Crystal record: SrPbAsI (Pmm2)

The formula and the starting structure were drawn at random, so another structure may well be more stable.

Method
We optimised the atoms and lattice with plane-wave PBE+D3(BJ) in VASP, keeping the symmetry. We then ran the hybrid HSE06@PBE (GPAW) and GLLB-SC (GPAW) on the result. For comparison we relaxed it with LDA (GPAW).

Computing times, on virtual CPUs of a shared server
Method | k-points | One run
PBE+D3(BJ) (VASP) | 6×5×3 | not given
LDA (GPAW) | 6×5×3 | 75 s on 2 CPUs
GLLB-SC (GPAW) | 6×5×3 | 56 s on 2 CPUs
HSE06@PBE (GPAW) | 4×3×2 | 51 s on 2 CPUs
One run is the wall time to compute the 4-atom cell from scratch, at fixed geometry with those k-points, plus any analysis of its bands, orbitals and charges, which differs between methods.

A machine-learned potential finds that this structure, once disturbed, distorts and gains at least 95 meV per atom. The HSE06@PBE k-mesh misses a band edge, which was reached by a step of 0.49 eV along the PBE+D3(BJ) bands. Spin-orbit coupling is left out of the properties listed below, though the crystal holds I and Pb. The formation energy's elemental references include the I2 molecule.

Properties
Band gap (eV): PBE+D3(BJ) gives 0.19, HSE06@PBE gives 0.65, GLLB-SC gives 1.00, LDA gives 0.05
Formation energy (eV/atom): PBE+D3(BJ) gives −0.692, LDA gives −0.701
Volume per atom (Å³): PBE+D3(BJ) gives 45.31, LDA gives 42.72
Harmonic-mean hole mass (m_e): GLLB-SC gives 0.83
Highest TO phonon at Γ (cm⁻¹): PBE+D3(BJ) gives 178

The machine-learned potential SevenNet-0+D3(BJ) has no result, as its cell changes shape by over a third as it relaxes.

Stability
At 0 K, PBE+D3(BJ) finds it unstable, with imaginary vibration at the zone centre (down to 30i cm⁻¹).

Structure
The crystal is orthorhombic (Pmm2). Its primitive cell in POSCAR format:
SrPbAsI
1.0
4.3428 0 0
0 5.0214 0
0 0 8.3115
As Sr I Pb
1 1 1 1
Direct
0.5 0 0.3059
0.5 0.5 0.1104
0 0.5 0.8297
0 0 0.5178

Sr has 2 As at 2.99 and 2 I at 3.19 Å.